Relaxed surfaces of Lu7Zr8N16 (R-3m)

Miller indices refer to the conventional cell with roughly a = 3.3 Å, c = 122.5 Å. A slab's termination, or an adsorbate's site, needn't be the most stable one. Unless it was free, the lattice is the bulk crystal's, which may come from another functional.

A (0001) slab (7 Lu, 16 N and 8 Zr atoms), relaxed in r2SCAN:
31
Lattice="3.3306 0 0 -1.6653 2.8844 0 0 0 54.4842" pbc="T T F"
N 0 0 7.543
Zr 1.665 0.961 8.229
N 0 1.923 9.912
Lu 0 0 11.018
N 1.665 0.961 12.652
Zr 0 1.923 13.838
N 0 0 15.126
Lu 1.665 0.961 16.545
N 0 1.923 17.925
Zr 0 0 19.206
N 1.665 0.961 20.493
Lu 0 1.923 21.888
N 0 0 23.279
Zr 1.665 0.961 24.56
N 0 1.923 25.85
Lu 0 0 27.242
N 1.665 0.961 28.634
Zr 0 1.923 29.924
N 0 0 31.205
Lu 1.665 0.961 32.596
N 0 1.923 33.991
Zr 0 0 35.279
N 1.665 0.961 36.559
Lu 0 1.923 37.939
N 0 0 39.358
Zr 1.665 0.961 40.646
N 0 1.923 41.833
Lu 0 0 43.466
N 1.665 0.961 44.572
Zr 0 1.923 46.255
N 0 0 46.941
